Relaxed point defects in AgScC2O6 (R-3)

Each is one defect in a periodic cell, named by the atoms that it adds and removes. Nearby atoms may have rearranged, and its site needn't be the most stable one. Unless it was free, the lattice is the bulk crystal's, which may come from another functional.

Cd in place of one Ag atom (Ag7C16CdO48Sc8, charge +1), loosely relaxed in r2SCAN+rVV10:
80
Lattice="-4.9366 -8.5504 0 -9.8732 0 0 -4.9366 -2.8501 -10.6419" pbc="T T T"
O -8.724 -9.849 -9.292
O -14.029 -4.627 -9.29
O -6.855 -2.639 -9.287
C -17.303 -10.012 -9.217
C -12.297 -9.986 -9.216
O -13.569 -9.831 -9.17
O -16.534 -8.988 -9.167
O -11.508 -8.974 -9.219
O -9.391 -6.902 -9.208
O -14.315 -6.846 -9.168
C -14.816 -5.667 -9.217
C -9.869 -5.704 -9.2
O -11.143 -5.519 -9.207
O -6.214 -5.489 -9.218
O -9.07 -4.693 -9.212
O -11.884 -2.651 -9.219
Sc -14.806 -8.557 -7.997
Sc -9.862 -8.538 -7.978
Sc -12.327 -4.298 -7.979
Sc -7.417 -4.282 -7.983
O -15.279 -10.205 -6.809
O -10.343 -10.211 -6.816
O -13.141 -8.144 -6.807
O -8.193 -8.149 -6.795
O -15.995 -7.322 -6.807
O -11.068 -7.319 -6.798
C -12.344 -7.134 -6.808
C -7.395 -7.137 -6.809
O -12.82 -5.935 -6.796
O -7.874 -5.939 -6.802
O -10.662 -3.863 -6.802
O -5.725 -3.871 -6.815
O -13.527 -3.041 -6.812
O -8.589 -3.036 -6.796
C -9.865 -2.85 -6.81
C -4.929 -2.858 -6.818
Ag -14.803 -5.706 -5.326
Ag -9.869 -5.704 -5.327
Ag -12.336 -1.431 -5.326
Ag -7.4 -1.429 -5.326
O -11.146 -8.375 -3.858
O -9.074 -7.546 -3.853
O -11.863 -5.471 -3.852
O -6.915 -5.475 -3.857
O -8.667 -4.091 -3.853
O -11.542 -3.261 -3.858
C -14.805 -8.554 -3.836
C -9.871 -8.56 -3.844
O -6.206 -8.369 -3.842
O -14.008 -7.542 -3.839
C -12.341 -4.273 -3.845
C -7.391 -4.275 -3.844
O -3.741 -4.088 -3.847
O -6.594 -3.266 -3.847
O -9.39 -1.201 -3.838
O -4.459 -1.206 -3.846
Sc -12.316 -7.129 -2.674
Sc -7.407 -7.114 -2.671
Sc -9.875 -2.871 -2.673
Sc -4.93 -2.852 -2.654
C -9.868 -5.706 -1.454
O -5.419 -4.564 -1.484
O -3.203 -2.423 -1.488
O -6.167 -1.578 -1.483
O -12.881 -8.77 -1.366
O -7.852 -8.76 -1.436
O -5.705 -6.782 -1.361
O -10.667 -6.718 -1.442
O -13.519 -5.92 -1.434
O -8.593 -5.891 -1.446
C -4.917 -5.743 -1.437
O -10.346 -4.509 -1.446
O -8.227 -2.435 -1.434
O -11.013 -1.563 -1.363
C -7.438 -1.423 -1.436
C -2.434 -1.399 -1.437
Ag -12.335 -4.279 -0.005
Ag -7.4 -4.28 -0.005
Cd -9.871 -0.006 -0.005
Ag -4.931 -0.005 -0.007

Cd in place of one Ag atom (Ag7C16CdO48Sc8, charge -1), relaxed in r2SCAN+rVV10:
80
Lattice="-4.9366 -8.5504 0 -9.8732 0 0 -4.9366 -2.8501 -10.6419" pbc="T T T"
O -13.645 -9.727 -9.233
O -16.41 -8.979 -9.244
O -14.387 -6.956 -9.249
C -17.216 -9.975 -9.085
C -12.379 -9.926 -9.08
O -11.561 -8.929 -9.129
O -9.39 -6.896 -9.112
C -14.843 -5.758 -9.092
C -9.88 -5.705 -9.109
O -11.157 -5.535 -9.128
O -6.243 -5.545 -9.137
O -9.096 -4.685 -9.113
O -11.829 -2.635 -9.145
O -14.037 -4.782 -8.963
O -6.999 -2.563 -8.954
O -8.591 -9.766 -8.948
Sc -14.814 -8.55 -7.997
Sc -9.883 -8.557 -7.937
Sc -12.343 -4.272 -7.948
Sc -7.406 -4.28 -7.94
O -15.29 -10.201 -6.788
O -13.148 -8.138 -6.788
O -16.007 -7.317 -6.785
C -12.343 -7.133 -6.761
C -7.407 -7.124 -6.755
C -9.884 -2.85 -6.759
O -10.324 -10.201 -6.703
O -8.21 -8.125 -6.715
O -11.072 -7.328 -6.736
O -12.807 -5.935 -6.732
O -7.875 -5.925 -6.735
O -10.69 -3.854 -6.738
O -5.76 -3.85 -6.704
O -13.543 -3.073 -6.71
O -8.617 -3.048 -6.722
C -4.939 -2.859 -6.72
Ag -12.34 -9.976 -5.331
Ag -14.804 -5.7 -5.329
Ag -9.874 -5.697 -5.332
Ag -12.34 -1.427 -5.331
O -6.195 -8.33 -3.957
O -13.978 -7.554 -3.964
O -6.945 -5.464 -3.951
O -9.415 -1.203 -3.958
C -14.799 -8.545 -3.945
C -9.857 -8.544 -3.903
O -11.126 -8.35 -3.939
O -9.053 -7.54 -3.928
O -11.873 -5.475 -3.933
C -12.34 -4.275 -3.907
C -7.404 -4.266 -3.908
O -8.675 -4.067 -3.929
O -3.739 -4.081 -3.877
O -11.535 -3.275 -3.94
O -6.598 -3.262 -3.872
O -4.45 -1.193 -3.872
Sc -12.338 -7.115 -2.722
Sc -7.395 -7.127 -2.721
Sc -9.862 -2.842 -2.72
Sc -4.928 -2.842 -2.668
O -12.747 -8.834 -1.706
O -5.699 -6.599 -1.73
O -11.143 -1.631 -1.698
O -10.642 -6.719 -1.555
C -9.859 -5.697 -1.553
C -4.89 -5.629 -1.58
C -7.365 -1.47 -1.576
C -2.52 -1.421 -1.575
O -7.906 -8.762 -1.526
O -13.492 -5.852 -1.528
O -8.582 -5.866 -1.539
O -10.35 -4.507 -1.545
O -8.182 -2.468 -1.523
O -5.342 -4.432 -1.404
O -3.328 -2.415 -1.421
O -6.097 -1.667 -1.426
Ag -9.866 -8.549 -0.011
Cd -4.941 -8.536 -0.011
Ag -12.34 -4.273 -0.012
Ag -7.4 -4.279 -0.012

Cd in place of one Ag atom (Ag7C16CdO48Sc8, atomic moments summing to 0.6 μB), loosely relaxed in r2SCAN+rVV10:
80
Lattice="-4.9366 -8.5504 0 -9.8732 0 0 -4.9366 -2.8501 -10.6419" pbc="T T T"
C -17.265 -9.992 -9.156
C -12.344 -9.985 -9.153
O -13.616 -9.793 -9.183
O -8.666 -9.794 -9.152
O -16.462 -8.987 -9.188
O -11.534 -8.984 -9.183
O -14.338 -6.927 -9.191
O -9.393 -6.913 -9.18
C -14.801 -5.726 -9.155
C -9.866 -5.714 -9.172
O -11.141 -5.53 -9.183
O -6.201 -5.527 -9.179
O -9.075 -4.699 -9.178
O -11.861 -2.643 -9.184
O -13.995 -4.72 -9.146
O -6.94 -2.637 -9.144
Sc -14.806 -8.563 -7.98
Sc -9.866 -8.556 -7.972
Sc -12.327 -4.292 -7.975
Sc -7.409 -4.306 -7.971
O -15.278 -10.217 -6.784
O -10.334 -10.219 -6.775
O -13.135 -8.15 -6.783
O -8.194 -8.155 -6.772
O -15.995 -7.331 -6.779
O -11.066 -7.325 -6.776
C -12.34 -7.139 -6.787
C -7.395 -7.146 -6.782
O -12.812 -5.94 -6.777
O -7.872 -5.949 -6.771
O -10.661 -3.876 -6.774
O -5.733 -3.872 -6.772
O -13.527 -3.063 -6.776
O -8.593 -3.051 -6.771
C -9.866 -2.862 -6.784
C -4.926 -2.868 -6.783
Ag -14.803 -5.716 -5.333
Ag -9.865 -5.715 -5.335
Ag -12.333 -1.436 -5.332
Ag -7.399 -1.434 -5.332
C -14.801 -8.556 -3.885
C -9.866 -8.563 -3.882
O -11.14 -8.376 -3.896
O -6.201 -8.366 -3.892
O -13.994 -7.553 -3.897
O -9.069 -7.552 -3.893
O -11.861 -5.476 -3.896
O -6.914 -5.481 -3.891
C -12.339 -4.279 -3.884
C -7.39 -4.285 -3.881
O -8.664 -4.1 -3.891
O -3.739 -4.094 -3.888
O -11.538 -3.272 -3.896
O -6.594 -3.273 -3.884
O -9.397 -1.207 -3.894
O -4.455 -1.209 -3.881
Sc -12.33 -7.129 -2.7
Sc -7.401 -7.135 -2.698
Sc -9.867 -2.859 -2.69
Sc -4.921 -2.859 -2.677
O -12.789 -8.787 -1.522
O -7.867 -8.786 -1.478
O -10.658 -6.727 -1.491
O -5.725 -6.7 -1.52
O -13.523 -5.899 -1.489
O -8.587 -5.895 -1.481
C -9.862 -5.714 -1.495
C -4.922 -5.693 -1.512
O -10.34 -4.517 -1.487
O -5.393 -4.495 -1.475
O -8.197 -2.444 -1.482
O -3.277 -2.44 -1.478
O -11.069 -1.635 -1.514
O -6.118 -1.631 -1.482
C -7.39 -1.441 -1.514
C -2.47 -1.439 -1.507
Ag -12.337 -4.282 -0.015
Ag -7.397 -4.285 -0.011
Cd -9.865 -0.017 -0.017
Ag -4.928 -0.015 -0.013
